Relaxed structures: AgAlSe2O8

In AgAlSe2O8, every Al atom was replaced by Ga or In. Each began in the structure of AgAlSe2O8, and the atoms and the lattice relaxed within its symmetry.

AgAlSe2O8 (C2/m), relaxed in GAM (VASP):
{"group": "C2/m", "cell": {"a": 8.327, "b": 5.36, "c": 7.551, "beta": 90.87}, "sites": [["Ag", "2a", 0, 0, 0], ["Al", "2c", 0, 0, 0.5], ["O", "4i", 0.2145, 0.5, 0.0908], ["O", "4i", 0.2215, 0, 0.544], ["O", "8j", 0.0261, 0.2485, 0.3154], ["Se", "4i", 0.1445, 0.5, 0.2908]]}

AgGaSe2O8 (C2/m), relaxed in GAM (VASP):
{"group": "C2/m", "cell": {"a": 8.41, "b": 5.478, "c": 7.57, "beta": 91.12}, "sites": [["Ag", "2a", 0, 0, 0], ["Ga", "2c", 0, 0, 0.5], ["O", "4i", 0.2189, 0.5, 0.0906], ["O", "4i", 0.2326, 0, 0.5401], ["O", "8j", 0.0235, 0.2526, 0.3043], ["Se", "4i", 0.1422, 0.5, 0.2861]]}

AgGaSe2O8 (C2/m), held on the lattice of AgAlSe2O8, relaxed in HSE06 (VASP):
{"group": "C2/m", "cell": {"a": 8.236, "b": 5.3, "c": 7.605, "beta": 91.69}, "sites": [["Ag", "2a", 0, 0, 0], ["Ga", "2c", 0, 0, 0.5], ["O", "4i", 0.2316, 0, 0.4603], ["O", "4i", 0.2335, 0.5, 0.9018], ["O", "8j", 0.029, 0.2508, 0.6901], ["Se", "4i", 0.1492, 0.5, 0.7084]]}

AgGaSe2O8 (C2/m), held on the lattice of AgAlSe2O8, relaxed in PBEsol (VASP):
{"group": "C2/m", "cell": {"a": 8.157, "b": 5.34, "c": 7.244, "beta": 90.43}, "sites": [["Ag", "2a", 0, 0, 0], ["Ga", "2c", 0, 0, 0.5], ["O", "4i", 0.2312, 0.5, 0.9201], ["O", "4i", 0.2369, 0, 0.4695], ["O", "8j", 0.0191, 0.2483, 0.7017], ["Se", "4i", 0.144, 0.5, 0.7168]]}

AgGaSe2O8 (C2/m), held on the lattice of AgAlSe2O8, relaxed in r2SCAN (VASP):
{"group": "C2/m", "cell": {"a": 8.097, "b": 5.323, "c": 7.215, "beta": 92.37}, "sites": [["Ag", "2a", 0, 0, 0], ["Ga", "2c", 0, 0, 0.5], ["O", "4i", 0.2126, 0.5, 0.0778], ["O", "4i", 0.2384, 0, 0.5341], ["O", "8j", 0.0113, 0.2496, 0.2985], ["Se", "4i", 0.1344, 0.5, 0.2804]]}

AgGaSe2O8 (C2/m), held on the lattice of AgAlSe2O8, relaxed in GAM (VASP):
{"group": "C2/m", "cell": {"a": 8.326, "b": 5.36, "c": 7.549, "beta": 90.86}, "sites": [["Ag", "2a", 0, 0, 0], ["Ga", "2c", 0, 0, 0.5], ["O", "4i", 0.2187, 0.5, 0.0878], ["O", "4i", 0.2349, 0, 0.5402], ["O", "8j", 0.0208, 0.25, 0.3025], ["Se", "4i", 0.1418, 0.5, 0.2843]]}
